Relaxed point defects in MoO4Cu2 (C2/c)

Each is one defect in a periodic cell, named by the atoms that it adds and removes. Nearby atoms may have rearranged, and its site needn't be the most stable one. Unless it was free, the lattice is the bulk crystal's, which may come from another functional.

Mo in place of one Cu atom (Cu23Mo13O48, charge +4, atomic moments summing to 0.9 μB), loosely relaxed in r2SCAN+rVV10:
84
Lattice="1.8041 0 -9.6518 6.0907 8.7258 -0.523 6.0907 -8.7258 -0.523" pbc="T T T"
O 8.81 -3.446 -9.676
O 8.867 2.329 -9.654
Mo 4.758 -3.216 -9.535
O 8.963 -0.667 -9.523
O 9.018 -6.539 -9.381
O 9.224 4.976 -9.317
Cu 10.628 -3.486 -9.231
Cu 10.774 -0.645 -9.238
Cu 10.628 2.196 -9.218
O 2.791 -0.556 -9.072
Mo 7.723 -1.76 -9.002
Mo 7.713 -7.632 -8.93
Mo 7.665 3.95 -8.927
O 12.549 -0.578 -8.77
Cu 4.73 2.245 -8.706
O 6.33 -6.601 -8.591
Cu 4.555 -0.648 -8.62
O 6.351 5.051 -8.567
O 6.345 -0.752 -8.54
O 5.968 -3.587 -8.252
O 6.506 2.381 -8.259
O 8.263 -2.377 -7.334
O 8.38 3.466 -7.226
O 8.469 -5.01 -6.985
O 8.538 0.701 -6.99
O 8.515 6.584 -6.956
Cu 10.083 -2.282 -6.848
Cu 10.338 0.635 -6.805
O 2.288 0.607 -6.716
Cu 10.143 3.483 -6.73
Mo 7.137 7.613 -6.563
Mo 7.121 -4.005 -6.471
Mo 7.256 1.815 -6.53
Cu 4.074 0.722 -6.355
O 12.108 0.517 -6.326
Cu 4.192 3.621 -6.295
Cu 4.209 -2.229 -6.197
O 5.862 0.799 -6.202
O 5.846 -5.126 -6.068
O 5.808 6.537 -6.142
O 6.005 -2.359 -5.82
O 5.978 3.495 -5.825
O 7.914 -3.545 -4.837
O 7.944 2.307 -4.842
O 8.108 -6.58 -4.537
O 8.171 -0.849 -4.542
O 8.091 5.029 -4.521
Cu 9.706 -3.615 -4.39
Cu 9.983 -0.8 -4.412
Cu 9.72 2.163 -4.402
O 1.876 -0.578 -4.349
Mo 6.698 4.008 -4.16
Mo 6.815 -7.695 -4.125
Mo 6.781 -1.833 -4.114
Cu 3.697 -0.514 -4.114
Cu 3.795 -3.586 -3.879
O 11.76 -0.694 -3.893
Cu 3.816 2.278 -3.851
O 5.471 -0.704 -3.77
O 5.421 -6.706 -3.687
O 5.422 5.114 -3.677
O 5.558 -3.445 -3.373
O 5.599 2.377 -3.403
O 7.495 -2.352 -2.404
O 7.509 3.499 -2.421
O 7.721 0.777 -2.171
O 7.668 -5.076 -2.146
Cu 3.533 -1.756 -2.079
Cu 9.294 3.488 -2.077
Cu 9.308 -2.281 -1.981
Cu 9.517 0.638 -2.003
O 1.472 0.495 -1.9
Mo 6.338 -4.035 -1.723
Mo 6.39 1.836 -1.725
Mo 6.346 7.652 -1.659
O 11.291 0.493 -1.536
Cu 3.236 0.74 -1.484
Cu 3.394 3.566 -1.484
O 4.993 -5.127 -1.348
O 5.029 0.786 -1.325
O 5.035 6.57 -1.266
O 1.834 -2.206 -1.211
O 5.165 3.515 -0.971
O 4.874 -2.483 -0.849
